Relaxed structures: Fm-3m MgO(100) on Pm-3m RbGeI3(100)

8 cells of MgO(100) on 2 of RbGeI3(100), with [011] along [001]; the film is strained by −1.6% and −1.6% in the plane and +1.1% along its normal. The learned potential PET-MAD placed the film on the substrate, for up to three pairs of terminations. DFT then relaxed up to 6 Å on each side of the interface, with the rest of the substrate held and the rest of the film rigid, and the same atoms of each slab alone.

The interface (8 Ge, 24 I, 72 Mg, 72 O and 8 Rb atoms), relaxed in r2SCAN+rVV10:
184
Lattice="0 5.8259 0 -11.6519 0 0 0 0 57.6" pbc="T T F"
I -3.675 0.191 7.269
Ge -2.766 2.737 7.454
I -0.131 2.449 7.879
I -3.428 3.052 10.143
I -8.545 2.946 10.239
Rb -11.451 5.503 10.414
Rb -5.93 0.075 10.587
I -8.739 0 13.171
I -2.913 0 13.171
Ge -8.739 2.913 13.171
I -5.826 2.913 13.171
Ge -2.913 2.913 13.171
I 0 2.913 13.171
Rb -5.826 0 16.084
Rb 0 0 16.084
I -8.739 2.913 16.084
I -2.913 2.913 16.084
I -8.739 0 18.997
I -2.913 0 18.997
Ge -8.739 2.913 18.997
I -5.826 2.913 18.997
Ge -2.913 2.913 18.997
I 0 2.913 18.997
Rb -5.826 0 21.91
Rb 0 0 21.91
I -8.739 2.913 21.91
I -2.913 2.913 21.91
I -8.739 0 24.823
I -2.913 0 24.823
Ge -8.739 2.913 24.823
I -5.826 2.913 24.823
Ge -2.913 2.913 24.823
I 0 2.913 24.823
Rb -11.61 0 27.254
Rb -5.882 5.644 27.377
I -8.925 2.87 27.747
I -2.661 2.974 27.798
I -5.573 2.47 30.197
I -8.752 5.626 30.278
Ge -8.079 2.243 31.076
O -7.576 1.709 33.058
Mg -9.062 0.199 33.322
Mg -6.055 3.179 33.348
Mg -6.077 0.218 33.352
Mg -3.191 0.242 33.401
Mg -0.295 0.242 33.401
O -10.477 1.7 33.388
O -4.653 1.688 33.43
O -1.741 1.696 33.379
Mg -3.192 3.15 33.385
Mg -9.082 3.207 33.434
Mg -0.299 3.152 33.4
O -10.512 4.61 33.421
O -7.555 4.602 33.416
O -4.635 4.616 33.386
O -1.743 4.61 33.379
O -3.196 0.238 35.528
O -0.288 0.243 35.527
O -9.008 0.256 35.49
O -6.128 0.255 35.495
Mg -10.485 1.692 35.499
Mg -4.651 1.696 35.5
Mg -1.745 1.698 35.509
O -9.011 3.141 35.505
O -6.126 3.139 35.496
O -3.198 3.155 35.524
O -0.285 3.151 35.526
Mg -10.489 4.618 35.512
Mg -7.561 4.614 35.489
Mg -4.652 4.61 35.497
Mg -1.744 4.608 35.507
Mg -7.566 1.696 35.575
Mg -9.026 0.238 37.635
Mg -6.107 0.238 37.635
Mg -3.197 0.24 37.63
Mg -0.289 0.242 37.633
O -10.475 1.696 37.634
O -7.568 1.697 37.642
O -4.66 1.696 37.635
O -1.742 1.697 37.641
Mg -9.027 3.156 37.637
Mg -6.107 3.156 37.634
Mg -3.197 3.153 37.63
Mg -0.288 3.152 37.631
O -10.475 4.611 37.63
O -7.568 4.61 37.629
O -4.661 4.61 37.629
O -1.741 4.609 37.641
O -9.025 0.24 39.755
O -6.112 0.24 39.755
O -3.199 0.24 39.755
O -0.286 0.24 39.755
Mg -10.481 1.697 39.755
Mg -7.568 1.697 39.755
Mg -4.655 1.697 39.755
Mg -1.742 1.697 39.755
O -9.025 3.154 39.755
O -6.112 3.154 39.755
O -3.199 3.154 39.755
O -0.286 3.154 39.755
Mg -10.481 4.61 39.755
Mg -7.568 4.61 39.755
Mg -4.655 4.61 39.755
Mg -1.742 4.61 39.755
Mg -9.025 0.24 41.871
Mg -6.112 0.24 41.871
Mg -3.199 0.24 41.871
Mg -0.286 0.24 41.871
O -10.481 1.697 41.871
O -7.568 1.697 41.871
O -4.655 1.697 41.871
O -1.742 1.697 41.871
Mg -9.025 3.154 41.871
Mg -6.112 3.154 41.871
Mg -3.199 3.154 41.871
Mg -0.286 3.154 41.871
O -10.481 4.61 41.871
O -7.568 4.61 41.871
O -4.655 4.61 41.871
O -1.742 4.61 41.871
O -9.025 0.24 43.987
O -6.112 0.24 43.987
O -3.199 0.24 43.987
O -0.286 0.24 43.987
Mg -10.481 1.697 43.987
Mg -7.568 1.697 43.987
Mg -4.655 1.697 43.987
Mg -1.742 1.697 43.987
O -9.025 3.154 43.987
O -6.112 3.154 43.987
O -3.199 3.154 43.987
O -0.286 3.154 43.987
Mg -10.481 4.61 43.987
Mg -7.568 4.61 43.987
Mg -4.655 4.61 43.987
Mg -1.742 4.61 43.987
Mg -9.026 0.24 46.106
Mg -6.113 0.24 46.106
Mg -3.2 0.24 46.106
Mg -0.287 0.24 46.106
O -10.483 1.697 46.087
O -7.57 1.697 46.087
O -4.657 1.697 46.087
O -1.744 1.697 46.087
Mg -9.026 3.153 46.106
Mg -6.113 3.153 46.106
Mg -3.2 3.153 46.106
Mg -0.287 3.153 46.106
O -10.483 4.61 46.087
O -7.57 4.61 46.087
O -4.657 4.61 46.087
O -1.744 4.61 46.087
O -9.027 0.24 48.198
O -6.114 0.24 48.198
O -3.201 0.24 48.198
O -0.288 0.24 48.198
Mg -10.484 1.697 48.217
Mg -7.571 1.697 48.217
Mg -4.658 1.697 48.217
Mg -1.745 1.697 48.217
O -9.027 3.153 48.198
O -6.114 3.153 48.198
O -3.201 3.153 48.198
O -0.288 3.153 48.198
Mg -10.484 4.61 48.217
Mg -7.571 4.61 48.217
Mg -4.658 4.61 48.217
Mg -1.745 4.61 48.217
Mg -9.027 0.24 50.325
Mg -6.114 0.24 50.325
Mg -3.201 0.24 50.325
Mg -0.288 0.24 50.325
O -10.483 1.697 50.337
O -7.57 1.697 50.337
O -4.657 1.697 50.337
O -1.745 1.697 50.337
Mg -9.027 3.153 50.325
Mg -6.114 3.153 50.325
Mg -3.201 3.153 50.325
Mg -0.288 3.153 50.325
O -10.483 4.61 50.337
O -7.57 4.61 50.337
O -4.657 4.61 50.337
O -1.745 4.61 50.337

The strained slab of Fm-3m MgO(100) alone (72 Mg and 72 O atoms), relaxed in r2SCAN+rVV10:
144
Lattice="0 5.8259 0 -11.6519 0 0 0 0 30.24" pbc="T T F"
O -10.418 1.625 6.618
O -7.506 1.625 6.618
O -4.593 1.625 6.618
O -1.68 1.625 6.618
O -10.418 4.538 6.618
O -7.506 4.538 6.618
O -4.593 4.538 6.618
O -1.68 4.538 6.618
Mg -8.962 0.169 6.657
Mg -6.049 0.169 6.657
Mg -3.136 0.169 6.657
Mg -0.223 0.169 6.657
Mg -8.962 3.082 6.657
Mg -6.049 3.082 6.657
Mg -3.136 3.082 6.657
Mg -0.223 3.082 6.657
O -8.962 0.169 8.765
O -6.049 0.169 8.765
O -3.136 0.169 8.765
O -0.223 0.169 8.765
Mg -10.418 1.625 8.759
Mg -7.505 1.625 8.759
Mg -4.593 1.625 8.759
Mg -1.679 1.625 8.759
O -8.962 3.082 8.765
O -6.049 3.082 8.765
O -3.136 3.082 8.765
O -0.223 3.082 8.765
Mg -10.418 4.538 8.759
Mg -7.505 4.538 8.759
Mg -4.593 4.538 8.759
Mg -1.679 4.538 8.759
Mg -8.962 0.169 10.884
Mg -6.049 0.169 10.884
Mg -3.136 0.169 10.884
Mg -0.223 0.169 10.884
O -10.418 1.625 10.884
O -7.505 1.625 10.884
O -4.592 1.625 10.884
O -1.679 1.625 10.884
Mg -8.962 3.082 10.884
Mg -6.049 3.082 10.884
Mg -3.136 3.082 10.884
Mg -0.223 3.082 10.884
O -10.418 4.538 10.884
O -7.505 4.538 10.884
O -4.592 4.538 10.884
O -1.679 4.538 10.884
O -8.962 0.169 13.004
O -6.049 0.169 13.004
O -3.136 0.169 13.004
O -0.223 0.169 13.004
Mg -10.418 1.625 13.004
Mg -7.505 1.625 13.004
Mg -4.592 1.625 13.004
Mg -1.679 1.625 13.004
O -8.962 3.082 13.004
O -6.049 3.082 13.004
O -3.136 3.082 13.004
O -0.223 3.082 13.004
Mg -10.418 4.538 13.004
Mg -7.505 4.538 13.004
Mg -4.592 4.538 13.004
Mg -1.679 4.538 13.004
Mg -8.962 0.169 15.12
Mg -6.049 0.169 15.12
Mg -3.136 0.169 15.12
Mg -0.223 0.169 15.12
O -10.418 1.625 15.12
O -7.505 1.625 15.12
O -4.592 1.625 15.12
O -1.679 1.625 15.12
Mg -8.962 3.082 15.12
Mg -6.049 3.082 15.12
Mg -3.136 3.082 15.12
Mg -0.223 3.082 15.12
O -10.418 4.538 15.12
O -7.505 4.538 15.12
O -4.592 4.538 15.12
O -1.679 4.538 15.12
O -8.962 0.169 17.236
O -6.049 0.169 17.236
O -3.136 0.169 17.236
O -0.223 0.169 17.236
Mg -10.418 1.625 17.236
Mg -7.505 1.625 17.236
Mg -4.592 1.625 17.236
Mg -1.679 1.625 17.236
O -8.962 3.082 17.236
O -6.049 3.082 17.236
O -3.136 3.082 17.236
O -0.223 3.082 17.236
Mg -10.418 4.538 17.236
Mg -7.505 4.538 17.236
Mg -4.592 4.538 17.236
Mg -1.679 4.538 17.236
O -10.42 1.625 19.336
O -7.507 1.625 19.336
O -4.594 1.625 19.336
O -1.681 1.625 19.336
O -10.42 4.538 19.336
O -7.507 4.538 19.336
O -4.594 4.538 19.336
O -1.681 4.538 19.336
Mg -8.963 0.169 19.355
Mg -6.05 0.169 19.355
Mg -3.137 0.169 19.355
Mg -0.224 0.169 19.355
Mg -8.963 3.082 19.355
Mg -6.05 3.082 19.355
Mg -3.137 3.082 19.355
Mg -0.224 3.082 19.355
O -8.964 0.169 21.447
O -6.051 0.169 21.447
O -3.139 0.169 21.447
O -0.226 0.169 21.447
O -8.964 3.082 21.447
O -6.051 3.082 21.447
O -3.139 3.082 21.447
O -0.226 3.082 21.447
Mg -10.421 1.625 21.466
Mg -7.508 1.625 21.466
Mg -4.595 1.625 21.466
Mg -1.682 1.625 21.466
Mg -10.421 4.538 21.466
Mg -7.508 4.538 21.466
Mg -4.595 4.538 21.466
Mg -1.682 4.538 21.466
Mg -8.964 0.169 23.574
Mg -6.052 0.169 23.574
Mg -3.139 0.169 23.574
Mg -0.226 0.169 23.574
O -10.421 1.625 23.587
O -7.508 1.625 23.587
O -4.595 1.625 23.587
O -1.682 1.625 23.587
Mg -8.964 3.082 23.574
Mg -6.052 3.082 23.574
Mg -3.139 3.082 23.574
Mg -0.226 3.082 23.574
O -10.421 4.538 23.587
O -7.508 4.538 23.587
O -4.595 4.538 23.587
O -1.682 4.538 23.587
